Relaxed structures from a DFT study of the reaction SnH2* → SnH* + H* (decomposition of an adsorbed fragment; the group's H moves to a surface Si atom that is bonded to its site) bridging neighbouring atoms of two dimers in one row (Si and Si) on otherwise clean Si(001)-2×1

They can include metastable forms and reference structures, such as a clean host or a free molecule. Learned potentials proposed many of the starting structures, and made any amorphous part.

A slab (H34Si112Sn), relaxed in r2SCAN+rVV10 with the first 64 atoms held:
147
Lattice="15.3748 0 0 0 15.3748 0 0 0 25" pbc="T T F"
H 1.922 0.789 6
H 5.766 0.789 6
H 9.609 0.789 6
H 13.453 0.789 6
H 1.922 3.055 6
H 5.766 3.055 6
H 9.609 3.055 6
H 13.453 3.055 6
H 1.922 4.633 6
H 5.766 4.633 6
H 9.609 4.633 6
H 13.453 4.633 6
H 1.922 6.899 6
H 5.766 6.899 6
H 9.609 6.899 6
H 13.453 6.899 6
H 1.922 8.476 6
H 5.766 8.476 6
H 9.609 8.476 6
H 13.453 8.476 6
H 1.922 10.742 6
H 5.766 10.742 6
H 9.609 10.742 6
H 13.453 10.742 6
H 1.922 12.32 6
H 5.766 12.32 6
H 9.609 12.32 6
H 13.453 12.32 6
H 1.922 14.586 6
H 5.766 14.586 6
H 9.609 14.586 6
H 13.453 14.586 6
Si 1.922 1.922 6.968
Si 5.766 1.922 6.968
Si 9.609 1.922 6.968
Si 13.453 1.922 6.968
Si 1.922 5.766 6.968
Si 5.766 5.766 6.968
Si 9.609 5.766 6.968
Si 13.453 5.766 6.968
Si 1.922 9.609 6.968
Si 5.766 9.609 6.968
Si 9.609 9.609 6.968
Si 13.453 9.609 6.968
Si 1.922 13.453 6.968
Si 5.766 13.453 6.968
Si 9.609 13.453 6.968
Si 13.453 13.453 6.968
Si 0 1.922 8.327
Si 3.844 1.922 8.327
Si 7.687 1.922 8.327
Si 11.531 1.922 8.327
Si 0 5.766 8.327
Si 3.844 5.766 8.327
Si 7.687 5.766 8.327
Si 11.531 5.766 8.327
Si 0 9.609 8.327
Si 3.844 9.609 8.327
Si 7.687 9.609 8.327
Si 11.531 9.609 8.327
Si 0 13.453 8.327
Si 3.844 13.453 8.327
Si 7.687 13.453 8.327
Si 11.531 13.453 8.327
Si 3.864 0.001 9.688
Si 15.33 0.001 9.689
Si 3.902 3.843 9.681
Si 7.672 3.848 9.697
Si 11.578 3.848 9.696
Si 15.358 3.842 9.685
Si 3.856 7.683 9.679
Si 7.633 7.683 9.674
Si 11.571 7.677 9.673
Si 15.339 7.684 9.687
Si 3.884 11.536 9.677
Si 7.654 11.536 9.675
Si 11.589 11.539 9.676
Si 15.354 11.533 9.676
Si 7.638 15.373 9.691
Si 11.543 15.372 9.696
Si 1.95 3.84 10.943
Si 9.604 7.664 10.915
Si 1.933 11.533 10.946
Si 9.626 11.567 10.92
Si 9.63 3.861 10.985
Si 1.91 7.691 10.973
Si 1.905 15.373 10.967
Si 9.584 15.363 10.981
Si 5.746 0.003 11.139
Si 13.433 0.007 11.136
Si 5.786 3.838 11.144
Si 13.476 3.836 11.139
Si 5.739 7.671 11.116
Si 13.446 7.674 11.131
Si 5.768 11.547 11.122
Si 13.475 11.537 11.127
Si 9.626 9.613 12.16
Si 1.923 1.928 12.278
Si 9.596 1.926 12.292
Si 1.925 5.756 12.274
Si 9.591 5.805 12.33
Si 1.905 9.627 12.282
Si 1.89 13.441 12.277
Si 9.544 13.428 12.331
Si 5.733 5.762 12.548
Si 13.466 5.754 12.546
Si 5.75 9.602 12.48
Si 13.522 9.608 12.509
Si 5.768 13.461 12.548
Si 13.494 13.457 12.533
Si 5.749 1.919 12.558
Si 13.45 1.921 12.557
Si 7.82 9.6 13.604
Si 11.47 9.605 13.676
Si 0.102 1.824 13.806
Si 7.771 1.804 13.819
Si 3.728 2.039 13.822
Si 11.417 2.019 13.812
Si 3.725 5.634 13.82
Si 11.454 5.629 13.827
Si 7.732 5.848 13.838
Si 0.111 5.851 13.8
Si 0.127 9.576 13.812
Si 3.751 9.645 13.764
Si 3.732 13.418 13.761
Si 0.117 13.488 13.812
Si 11.473 13.466 13.788
Si 7.756 13.479 13.867
Si 2.809 0.032 14.531
Si 0.999 3.836 14.546
Si 10.592 7.649 14.538
Si 2.827 7.651 14.523
Si 10.465 0.032 14.559
Si 8.652 3.825 14.566
Si 10.527 11.515 14.604
Si 8.242 11.45 15.011
Si 0.652 11.532 14.982
Si 3.034 11.531 15.001
Si 8.323 7.796 15.056
Si 0.616 7.696 15.198
Si 0.597 15.359 15.217
Si 3.219 3.837 15.297
Si 10.878 3.826 15.251
Si 8.254 15.352 15.266
H 3.639 11.531 16.365
Sn 7.783 9.639 17.065
H 9.503 9.664 17.504

A slab (H34Si112Sn), relaxed in r2SCAN+rVV10 with the first 64 atoms held:
147
Lattice="15.3748 0 0 0 15.3748 0 0 0 25" pbc="T T F"
H 1.922 0.789 6
H 5.766 0.789 6
H 9.609 0.789 6
H 13.453 0.789 6
H 1.922 3.055 6
H 5.766 3.055 6
H 9.609 3.055 6
H 13.453 3.055 6
H 1.922 4.633 6
H 5.766 4.633 6
H 9.609 4.633 6
H 13.453 4.633 6
H 1.922 6.899 6
H 5.766 6.899 6
H 9.609 6.899 6
H 13.453 6.899 6
H 1.922 8.476 6
H 5.766 8.476 6
H 9.609 8.476 6
H 13.453 8.476 6
H 1.922 10.742 6
H 5.766 10.742 6
H 9.609 10.742 6
H 13.453 10.742 6
H 1.922 12.32 6
H 5.766 12.32 6
H 9.609 12.32 6
H 13.453 12.32 6
H 1.922 14.586 6
H 5.766 14.586 6
H 9.609 14.586 6
H 13.453 14.586 6
Si 1.922 1.922 6.968
Si 5.766 1.922 6.968
Si 9.609 1.922 6.968
Si 13.453 1.922 6.968
Si 1.922 5.766 6.968
Si 5.766 5.766 6.968
Si 9.609 5.766 6.968
Si 13.453 5.766 6.968
Si 1.922 9.609 6.968
Si 5.766 9.609 6.968
Si 9.609 9.609 6.968
Si 13.453 9.609 6.968
Si 1.922 13.453 6.968
Si 5.766 13.453 6.968
Si 9.609 13.453 6.968
Si 13.453 13.453 6.968
Si 0 1.922 8.327
Si 3.844 1.922 8.327
Si 7.687 1.922 8.327
Si 11.531 1.922 8.327
Si 0 5.766 8.327
Si 3.844 5.766 8.327
Si 7.687 5.766 8.327
Si 11.531 5.766 8.327
Si 0 9.609 8.327
Si 3.844 9.609 8.327
Si 7.687 9.609 8.327
Si 11.531 9.609 8.327
Si 0 13.453 8.327
Si 3.844 13.453 8.327
Si 7.687 13.453 8.327
Si 11.531 13.453 8.327
Si 3.866 -0.001 9.691
Si 7.634 0 9.689
Si 15.32 0.001 9.687
Si 3.904 3.843 9.68
Si 7.67 3.847 9.693
Si 11.578 3.848 9.693
Si 15.355 3.843 9.687
Si 3.86 7.683 9.679
Si 7.636 7.683 9.677
Si 11.564 7.678 9.674
Si 15.33 7.685 9.685
Si 3.894 11.535 9.675
Si 7.666 11.535 9.68
Si 11.595 11.539 9.673
Si 15.352 11.532 9.678
Si 11.533 15.373 9.698
Si 1.952 3.841 10.94
Si 9.602 7.675 10.925
Si 1.94 11.531 10.935
Si 9.641 11.571 10.925
Si 9.627 3.861 10.976
Si 1.906 7.69 10.959
Si 1.9 15.371 10.958
Si 9.571 15.361 10.985
Si 13.425 0.004 11.135
Si 5.787 3.836 11.142
Si 13.473 3.839 11.142
Si 5.741 7.672 11.119
Si 13.439 7.676 11.131
Si 5.776 11.546 11.122
Si 13.476 11.537 11.132
Si 5.748 15.372 11.146
Si 9.645 9.623 12.169
Si 1.919 1.925 12.276
Si 9.596 1.929 12.286
Si 1.919 5.758 12.272
Si 9.594 5.799 12.317
Si 1.907 9.623 12.271
Si 1.89 13.439 12.269
Si 9.551 13.435 12.331
Si 5.74 5.759 12.545
Si 5.768 9.604 12.485
Si 13.495 9.603 12.518
Si 13.465 13.46 12.538
Si 5.756 1.919 12.558
Si 13.441 1.92 12.556
Si 13.452 5.758 12.551
Si 5.789 13.452 12.558
Si 7.841 9.624 13.606
Si 11.451 9.649 13.707
Si 0.096 1.823 13.806
Si 7.776 1.803 13.823
Si 3.731 2.04 13.819
Si 11.41 2.018 13.814
Si 3.726 5.639 13.815
Si 11.437 5.634 13.832
Si 7.741 5.842 13.831
Si 0.103 5.856 13.804
Si 0.123 9.54 13.795
Si 3.76 9.646 13.76
Si 3.739 13.417 13.755
Si 11.441 13.42 13.788
Si 0.107 13.518 13.798
Si 7.778 13.443 13.884
Si 2.806 0.031 14.532
Si 0.991 3.838 14.548
Si 2.819 7.656 14.527
Si 10.589 7.669 14.531
Si 10.49 0.014 14.554
Si 8.669 3.821 14.562
Si 0.679 11.529 14.901
Si 10.657 11.507 14.894
Si 8.323 7.796 15.035
Si 8.298 11.43 15.043
Si 3.062 11.531 15.002
Si 0.608 7.693 15.223
Si 8.277 15.344 15.248
Si 0.595 15.364 15.228
Si 3.215 3.841 15.288
Si 10.893 3.825 15.269
H 3.621 11.532 16.383
Sn 7.638 9.617 17.023
H 9.3 9.61 17.639
